Relaxed crystal structures

TmTl (Pm-3m), relaxed in PBE:
{"group": "Pm-3m", "cell": {"a": 3.761}, "sites": [["Tm", "1a", 0, 0, 0], ["Tl", "1b", 0.5, 0.5, 0.5]]}

CaTl (Pm-3m), relaxed in PBE:
{"group": "Pm-3m", "cell": {"a": 3.901}, "sites": [["Ca", "1a", 0, 0, 0], ["Tl", "1b", 0.5, 0.5, 0.5]]}

LaHg (Pm-3m), relaxed in PBE:
{"group": "Pm-3m", "cell": {"a": 3.916}, "sites": [["La", "1a", 0, 0, 0], ["Hg", "1b", 0.5, 0.5, 0.5]]}

SrAu (Pm-3m), relaxed in PBE:
{"group": "Pm-3m", "cell": {"a": 3.844}, "sites": [["Sr", "1a", 0, 0, 0], ["Au", "1b", 0.5, 0.5, 0.5]]}

LaIn (Pm-3m), relaxed in PBE:
{"group": "Pm-3m", "cell": {"a": 3.962}, "sites": [["La", "1a", 0, 0, 0], ["In", "1b", 0.5, 0.5, 0.5]]}
